Relaxed structures from a DFT study of RuO4 adsorbed on Mo(110), with half a layer of O in threefold hollows (2×1)

They can include metastable forms and reference structures, such as a clean host or a free molecule. Learned potentials proposed many of the starting structures, and made any amorphous part.

A slab (Mo64O12Ru), relaxed in r2SCAN+rVV10 with the first 32 atoms held:
77
Lattice="10.8912 0 0 -3.6304 10.2683 0 0 0 25" pbc="T T F"
Mo 0.908 1.284 5
Mo 3.63 1.284 5
Mo 6.353 1.284 5
Mo 9.076 1.284 5
Mo 0 3.851 5
Mo 2.723 3.851 5
Mo 5.446 3.851 5
Mo 8.168 3.851 5
Mo -0.908 6.418 5
Mo 1.815 6.418 5
Mo 4.538 6.418 5
Mo 7.261 6.418 5
Mo -1.815 8.985 5
Mo 0.908 8.985 5
Mo 3.63 8.985 5
Mo 6.353 8.985 5
Mo 0 0 7.223
Mo 2.723 0 7.223
Mo 5.446 0 7.223
Mo 8.168 0 7.223
Mo -0.908 2.567 7.223
Mo 1.815 2.567 7.223
Mo 4.538 2.567 7.223
Mo 7.261 2.567 7.223
Mo -1.815 5.134 7.223
Mo 0.908 5.134 7.223
Mo 3.63 5.134 7.223
Mo 6.353 5.134 7.223
Mo -2.723 7.701 7.223
Mo 0 7.701 7.223
Mo 2.723 7.701 7.223
Mo 5.446 7.701 7.223
Mo 3.607 1.312 9.438
Mo 9.056 1.303 9.426
Mo 2.703 3.865 9.436
Mo 8.152 3.869 9.432
Mo 1.804 6.426 9.449
Mo 7.24 6.427 9.449
Mo 0.884 9.001 9.431
Mo 6.337 9.015 9.444
Mo 0.897 1.302 9.487
Mo 6.336 1.299 9.478
Mo 5.435 3.844 9.453
Mo -0.013 3.854 9.463
Mo -0.918 6.419 9.489
Mo 4.517 6.42 9.469
Mo -1.833 9.014 9.487
Mo 3.602 9.008 9.469
Mo 5.305 0.047 11.642
Mo 9.875 2.643 11.623
Mo 4.438 2.725 11.636
Mo 3.617 5.213 11.643
Mo 5.346 7.771 11.648
Mo 8.104 0.036 11.67
Mo 10.714 0.047 11.701
Mo 1.819 2.524 11.7
Mo 7.263 2.583 11.688
Mo 0.949 5.125 11.737
Mo 6.358 5.16 11.681
Mo 9.04 5.209 11.671
Mo -0.073 7.711 11.653
Mo 2.562 7.805 11.682
Mo 8.059 7.75 11.671
Mo -0.938 10.235 11.682
O 1.289 0.917 12.824
O 6.668 0.963 12.792
O 0.403 3.463 12.815
O 5.884 3.507 12.838
O -0.435 6.073 12.837
O 4.01 8.716 12.834
O 2.327 6.133 12.855
O -1.369 8.632 12.856
O 5.113 6.144 12.991
O 7.722 6.075 13.017
O 6.756 8.539 13.043
Ru 6.436 6.979 14.351
O 6.351 7.019 15.973

A slab (Mo64O12Ru), relaxed in r2SCAN+rVV10 with the first 32 atoms held:
77
Lattice="10.8912 0 0 -3.6304 10.2683 0 0 0 25" pbc="T T F"
Mo 0.908 1.284 5
Mo 3.63 1.284 5
Mo 6.353 1.284 5
Mo 9.076 1.284 5
Mo 0 3.851 5
Mo 2.723 3.851 5
Mo 5.446 3.851 5
Mo 8.168 3.851 5
Mo -0.908 6.418 5
Mo 1.815 6.418 5
Mo 4.538 6.418 5
Mo 7.261 6.418 5
Mo -1.815 8.985 5
Mo 0.908 8.985 5
Mo 3.63 8.985 5
Mo 6.353 8.985 5
Mo 0 0 7.223
Mo 2.723 0 7.223
Mo 5.446 0 7.223
Mo 8.168 0 7.223
Mo -0.908 2.567 7.223
Mo 1.815 2.567 7.223
Mo 4.538 2.567 7.223
Mo 7.261 2.567 7.223
Mo -1.815 5.134 7.223
Mo 0.908 5.134 7.223
Mo 3.63 5.134 7.223
Mo 6.353 5.134 7.223
Mo -2.723 7.701 7.223
Mo 0 7.701 7.223
Mo 2.723 7.701 7.223
Mo 5.446 7.701 7.223
Mo 3.606 1.31 9.428
Mo 9.055 1.299 9.409
Mo 5.436 3.843 9.443
Mo 2.699 3.877 9.429
Mo 8.158 3.876 9.445
Mo 0.891 9.004 9.424
Mo 0.896 1.32 9.459
Mo 6.344 1.288 9.471
Mo -0.022 3.874 9.466
Mo -0.909 6.432 9.498
Mo 1.815 6.43 9.453
Mo 4.534 6.421 9.501
Mo 7.253 6.42 9.476
Mo -1.82 9.02 9.478
Mo 3.615 8.995 9.465
Mo 6.347 8.993 9.464
Mo 5.317 0.029 11.635
Mo 9.88 2.629 11.619
Mo 4.41 2.687 11.599
Mo 4.47 10.256 11.635
Mo 10.727 0.151 11.667
Mo 7.239 2.497 11.655
Mo 1.807 2.554 11.683
Mo 0.938 5.145 11.749
Mo 6.37 5.061 11.686
Mo 3.617 5.177 11.66
Mo -0.052 7.724 11.656
Mo 2.594 7.805 11.674
Mo 8.089 7.775 11.722
Mo -0.932 10.254 11.671
Mo 9.032 5.218 11.755
Mo 5.483 7.692 11.795
O 6.693 0.901 12.792
O 1.331 0.966 12.814
O 5.832 3.377 12.797
O 0.366 3.487 12.809
O 2.338 6.132 12.849
O 4.057 8.673 12.837
O -0.43 6.12 12.877
O -1.343 8.674 12.856
O 6.834 8.886 12.906
O 5.101 6.003 13.004
O 7.702 5.215 13.277
Ru 6.806 6.816 13.931
O 7.192 7.526 15.373

A slab (Mo64O12Ru), relaxed in rev-vdW-DF2 with the first 32 atoms held:
77
Lattice="10.9054 0 0 -3.6351 10.2817 0 0 0 25.0325" pbc="T T F"
Mo 0.909 1.286 5.006
Mo 3.635 1.286 5.006
Mo 6.361 1.286 5.006
Mo 9.088 1.286 5.006
Mo 0 3.856 5.006
Mo 2.727 3.856 5.006
Mo 5.453 3.856 5.006
Mo 8.179 3.856 5.006
Mo -0.909 6.426 5.006
Mo 1.817 6.426 5.006
Mo 4.544 6.426 5.006
Mo 7.27 6.426 5.006
Mo -1.817 8.997 5.006
Mo 0.909 8.997 5.006
Mo 3.635 8.997 5.006
Mo 6.361 8.997 5.006
Mo 0 0 7.232
Mo 2.727 0 7.232
Mo 5.453 0 7.232
Mo 8.179 0 7.232
Mo -0.909 2.57 7.232
Mo 1.817 2.57 7.232
Mo 4.544 2.57 7.232
Mo 7.27 2.57 7.232
Mo -1.817 5.141 7.232
Mo 0.909 5.141 7.232
Mo 3.635 5.141 7.232
Mo 6.361 5.141 7.232
Mo -2.727 7.711 7.232
Mo 0 7.711 7.232
Mo 2.727 7.711 7.232
Mo 5.453 7.711 7.232
Mo 3.609 1.315 9.448
Mo 9.066 1.307 9.437
Mo 2.703 3.872 9.447
Mo 8.159 3.875 9.444
Mo 0.883 9.015 9.442
Mo 0.896 1.304 9.498
Mo 6.343 1.3 9.492
Mo 5.44 3.849 9.464
Mo -0.016 3.86 9.476
Mo -0.922 6.428 9.5
Mo 1.805 6.435 9.461
Mo 4.525 6.43 9.478
Mo 7.249 6.437 9.458
Mo -1.836 9.026 9.495
Mo 3.607 9.018 9.483
Mo 6.346 9.026 9.457
Mo 4.44 2.729 11.647
Mo 9.886 2.653 11.639
Mo 8.102 0.041 11.681
Mo 5.302 0.06 11.657
Mo 10.719 0.06 11.72
Mo 1.813 2.536 11.71
Mo 7.264 2.592 11.699
Mo 0.943 5.14 11.748
Mo 3.616 5.227 11.657
Mo 6.36 5.171 11.693
Mo 9.046 5.219 11.688
Mo -0.077 7.724 11.665
Mo 2.554 7.819 11.702
Mo 5.347 7.783 11.67
Mo 8.068 7.764 11.684
Mo -0.952 10.256 11.69
O 1.294 0.925 12.848
O 6.681 0.967 12.816
O 0.406 3.471 12.84
O 5.888 3.515 12.858
O -0.438 6.084 12.861
O 2.327 6.141 12.881
O -1.369 8.649 12.875
O 4.008 8.729 12.858
O 5.106 6.144 13.007
O 7.724 6.088 13.032
O 6.767 8.575 13.051
Ru 6.428 7.01 14.375
O 6.328 7.071 16.009

A slab (Mo64O12Ru), relaxed in vdW-DF2 with the first 32 atoms held:
77
Lattice="11.1831 0 0 -3.7277 10.5435 0 0 0 25.67" pbc="T T F"
Mo 0.932 1.318 5.134
Mo 3.727 1.318 5.134
Mo 6.523 1.318 5.134
Mo 9.319 1.318 5.134
Mo 0 3.954 5.134
Mo 2.796 3.954 5.134
Mo 5.592 3.954 5.134
Mo 8.387 3.954 5.134
Mo -0.932 6.59 5.134
Mo 1.864 6.59 5.134
Mo 4.66 6.59 5.134
Mo 7.456 6.59 5.134
Mo -1.864 9.226 5.134
Mo 0.932 9.226 5.134
Mo 3.727 9.226 5.134
Mo 6.523 9.226 5.134
Mo 0 0 7.417
Mo 2.796 0 7.417
Mo 5.592 0 7.417
Mo 8.387 0 7.417
Mo -0.932 2.636 7.417
Mo 1.864 2.636 7.417
Mo 4.66 2.636 7.417
Mo 7.456 2.636 7.417
Mo -1.864 5.272 7.417
Mo 0.932 5.272 7.417
Mo 3.727 5.272 7.417
Mo 6.523 5.272 7.417
Mo -2.796 7.907 7.417
Mo 0 7.907 7.417
Mo 2.796 7.907 7.417
Mo 5.592 7.907 7.417
Mo 0.923 1.337 9.745
Mo 3.705 1.35 9.693
Mo 6.507 1.334 9.733
Mo 9.299 1.34 9.678
Mo 5.58 3.946 9.705
Mo -0.014 3.958 9.716
Mo 2.771 3.969 9.686
Mo 8.367 3.973 9.684
Mo -0.943 6.59 9.745
Mo 1.852 6.598 9.706
Mo 4.639 6.591 9.723
Mo 7.433 6.6 9.703
Mo 0.904 9.244 9.68
Mo 3.698 9.25 9.722
Mo -1.882 9.256 9.744
Mo 6.508 9.26 9.698
Mo 10.125 2.72 11.935
Mo 5.486 7.983 11.949
Mo 5.43 0.046 11.958
Mo 8.329 0.038 11.98
Mo 10.98 0.052 12.025
Mo 1.881 2.592 12.012
Mo 7.47 2.652 12
Mo 4.542 2.821 11.951
Mo 3.717 5.349 11.956
Mo 6.534 5.298 11.989
Mo 9.283 5.344 11.982
Mo -0.073 7.915 11.959
Mo 2.597 8.029 11.998
Mo 8.258 7.958 11.98
Mo -0.954 10.509 11.994
Mo 0.984 5.258 12.057
O 1.327 0.94 13.143
O 6.84 0.983 13.108
O 0.417 3.55 13.135
O 4.106 8.951 13.148
O 6.049 3.594 13.161
O -0.444 6.23 13.164
O 2.397 6.297 13.183
O -1.398 8.864 13.177
O 7.928 6.231 13.347
O 5.263 6.319 13.313
O 6.92 8.735 13.39
Ru 6.643 7.133 14.791
O 6.565 7.164 16.451

A slab (Mo64O12Ru), relaxed in rev-vdW-DF2 with the first 32 atoms held:
77
Lattice="10.9054 0 0 -3.6351 10.2817 0 0 0 25.0325" pbc="T T F"
Mo 0.909 1.286 5.006
Mo 3.635 1.286 5.006
Mo 6.361 1.286 5.006
Mo 9.088 1.286 5.006
Mo 0 3.856 5.006
Mo 2.727 3.856 5.006
Mo 5.453 3.856 5.006
Mo 8.179 3.856 5.006
Mo -0.909 6.426 5.006
Mo 1.817 6.426 5.006
Mo 4.544 6.426 5.006
Mo 7.27 6.426 5.006
Mo -1.817 8.997 5.006
Mo 0.909 8.997 5.006
Mo 3.635 8.997 5.006
Mo 6.361 8.997 5.006
Mo 0 0 7.232
Mo 2.727 0 7.232
Mo 5.453 0 7.232
Mo 8.179 0 7.232
Mo -0.909 2.57 7.232
Mo 1.817 2.57 7.232
Mo 4.544 2.57 7.232
Mo 7.27 2.57 7.232
Mo -1.817 5.141 7.232
Mo 0.909 5.141 7.232
Mo 3.635 5.141 7.232
Mo 6.361 5.141 7.232
Mo -2.727 7.711 7.232
Mo 0 7.711 7.232
Mo 2.727 7.711 7.232
Mo 5.453 7.711 7.232
Mo 3.607 1.313 9.438
Mo 9.064 1.303 9.422
Mo 2.7 3.884 9.441
Mo 0.89 9.018 9.436
Mo 0.894 1.321 9.473
Mo 6.349 1.29 9.483
Mo 5.441 3.849 9.456
Mo -0.025 3.88 9.479
Mo 8.164 3.884 9.457
Mo -0.912 6.441 9.506
Mo 1.814 6.44 9.465
Mo 4.539 6.43 9.508
Mo 7.259 6.43 9.486
Mo -1.825 9.031 9.488
Mo 3.618 9.006 9.477
Mo 6.354 9.006 9.476
Mo 5.313 0.042 11.649
Mo 9.885 2.645 11.634
Mo 4.412 2.692 11.615
Mo 4.465 10.274 11.648
Mo 10.735 0.159 11.685
Mo 7.238 2.512 11.666
Mo 1.8 2.564 11.693
Mo 6.374 5.085 11.707
Mo 3.617 5.195 11.673
Mo -0.059 7.738 11.668
Mo 2.59 7.819 11.691
Mo 8.095 7.791 11.729
Mo -0.944 10.275 11.681
Mo 0.931 5.16 11.759
Mo 9.039 5.229 11.768
Mo 5.465 7.709 11.797
O 6.704 0.909 12.815
O 1.331 0.969 12.84
O 5.835 3.393 12.822
O 0.374 3.494 12.833
O -0.433 6.13 12.899
O 2.335 6.142 12.873
O -1.346 8.69 12.874
O 4.053 8.691 12.863
O 6.829 8.875 12.927
O 5.1 6.023 13.029
O 7.711 5.233 13.3
Ru 6.818 6.843 13.958
O 7.251 7.547 15.406

A slab (Mo64O12Ru), relaxed in vdW-DF2 with the first 32 atoms held:
77
Lattice="11.1831 0 0 -3.7277 10.5435 0 0 0 25.67" pbc="T T F"
Mo 0.932 1.318 5.134
Mo 3.727 1.318 5.134
Mo 6.523 1.318 5.134
Mo 9.319 1.318 5.134
Mo 0 3.954 5.134
Mo 2.796 3.954 5.134
Mo 5.592 3.954 5.134
Mo 8.387 3.954 5.134
Mo -0.932 6.59 5.134
Mo 1.864 6.59 5.134
Mo 4.66 6.59 5.134
Mo 7.456 6.59 5.134
Mo -1.864 9.226 5.134
Mo 0.932 9.226 5.134
Mo 3.727 9.226 5.134
Mo 6.523 9.226 5.134
Mo 0 0 7.417
Mo 2.796 0 7.417
Mo 5.592 0 7.417
Mo 8.387 0 7.417
Mo -0.932 2.636 7.417
Mo 1.864 2.636 7.417
Mo 4.66 2.636 7.417
Mo 7.456 2.636 7.417
Mo -1.864 5.272 7.417
Mo 0.932 5.272 7.417
Mo 3.727 5.272 7.417
Mo 6.523 5.272 7.417
Mo -2.796 7.907 7.417
Mo 0 7.907 7.417
Mo 2.796 7.907 7.417
Mo 5.592 7.907 7.417
Mo 3.703 1.348 9.681
Mo 6.517 1.324 9.726
Mo 9.297 1.334 9.656
Mo 0.922 1.358 9.709
Mo 5.581 3.947 9.694
Mo -0.027 3.98 9.722
Mo 2.768 3.983 9.675
Mo 8.376 3.983 9.7
Mo 1.863 6.604 9.707
Mo 7.446 6.593 9.733
Mo 0.913 9.248 9.672
Mo 3.715 9.234 9.719
Mo 6.517 9.233 9.726
Mo -1.867 9.264 9.736
Mo -0.932 6.606 9.753
Mo 4.66 6.595 9.764
Mo 5.441 0.024 11.95
Mo 10.128 2.702 11.931
Mo 4.511 2.773 11.91
Mo 4.589 10.527 11.935
Mo 10.991 0.177 11.98
Mo 1.864 2.624 11.99
Mo 7.44 2.552 11.963
Mo 6.543 5.192 11.988
Mo 3.707 5.303 11.963
Mo -0.045 7.932 11.962
Mo 2.636 8.028 11.987
Mo 8.297 7.975 12.048
Mo -0.946 10.526 11.981
Mo 0.968 5.277 12.068
Mo 9.274 5.378 12.071
Mo 5.65 7.884 12.15
O 6.863 0.911 13.112
O 1.381 0.995 13.131
O 5.99 3.449 13.114
O 0.371 3.575 13.127
O -0.433 6.284 13.206
O 2.405 6.292 13.17
O -1.372 8.903 13.18
O 4.165 8.901 13.158
O 7.028 9.162 13.218
O 5.224 6.137 13.334
O 7.927 5.331 13.619
Ru 6.953 6.908 14.377
O 7.305 7.631 15.86
